Relaxed crystal structures

CrSb (P63/mmc), relaxed in r2SCAN:
{"group": "P6_3/mmc", "cell": {"a": 4.171, "c": 5.541}, "sites": [["Cr", "2a", 0, 0, 0], ["Sb", "2c", "1/3", "2/3", 0.25]]}

CrIr3 (P63/mmc), relaxed in r2SCAN:
{"group": "P6_3/mmc", "cell": {"a": 5.414, "c": 4.311}, "sites": [["Cr", "2c", "1/3", "2/3", 0.25], ["Ir", "6h", 0.832, 0.664, 0.25]]}

CrIr3 (P63/mmc), no spin, relaxed in r2SCAN:
{"group": "P6_3/mmc", "cell": {"a": 5.396, "c": 4.276}, "sites": [["Cr", "2c", "1/3", "2/3", 0.25], ["Ir", "6h", 0.8308, 0.6616, 0.25]]}

CrOs3 (P63/mmc), relaxed in r2SCAN:
{"group": "P6_3/mmc", "cell": {"a": 5.401, "c": 4.253}, "sites": [["Cr", "2c", "1/3", "2/3", 0.25], ["Os", "6h", 0.8303, 0.6606, 0.25]]}

CrOs4 (P63/mmc), relaxed in r2SCAN:
{"group": "P6_3/mmc", "cell": {"a": 2.729, "c": 21.515}, "sites": [["Cr", "2c", "1/3", "2/3", 0.25], ["Os", "4f", "1/3", "2/3", 0.6502], ["Os", "4f", "1/3", "2/3", 0.0497]]}

CrRe2Ir2 (P63/mmc), relaxed in r2SCAN:
{"group": "P6_3/mmc", "cell": {"a": 2.746, "c": 21.695}, "sites": [["Cr", "2c", "1/3", "2/3", 0.25], ["Ir", "4f", "1/3", "2/3", 0.6518], ["Re", "4f", "1/3", "2/3", 0.0498]]}

CrRh3 (P63/mmc), relaxed in r2SCAN:
{"group": "P6_3/mmc", "cell": {"a": 5.392, "c": 4.291}, "sites": [["Cr", "2c", "1/3", "2/3", 0.25], ["Rh", "6h", 0.832, 0.664, 0.25]]}

CrIr3B (P63/mmc), relaxed in r2SCAN:
{"group": "P6_3/mmc", "cell": {"a": 5.862, "c": 4.32}, "sites": [["Cr", "2c", "1/3", "2/3", 0.25], ["Ir", "6h", 0.8166, 0.6332, 0.25], ["B", "2a", 0, 0, 0]]}

CrPt3 (P63/mmc), relaxed in r2SCAN:
{"group": "P6_3/mmc", "cell": {"a": 5.48, "c": 4.593}, "sites": [["Cr", "2c", "1/3", "2/3", 0.25], ["Pt", "6h", 0.8324, 0.6648, 0.25]]}

CrRu2Os2 (P63/mmc), relaxed in r2SCAN:
{"group": "P6_3/mmc", "cell": {"a": 2.721, "c": 21.393}, "sites": [["Cr", "2c", "1/3", "2/3", 0.25], ["Ru", "4f", "1/3", "2/3", 0.6504], ["Os", "4f", "1/3", "2/3", 0.0498]]}
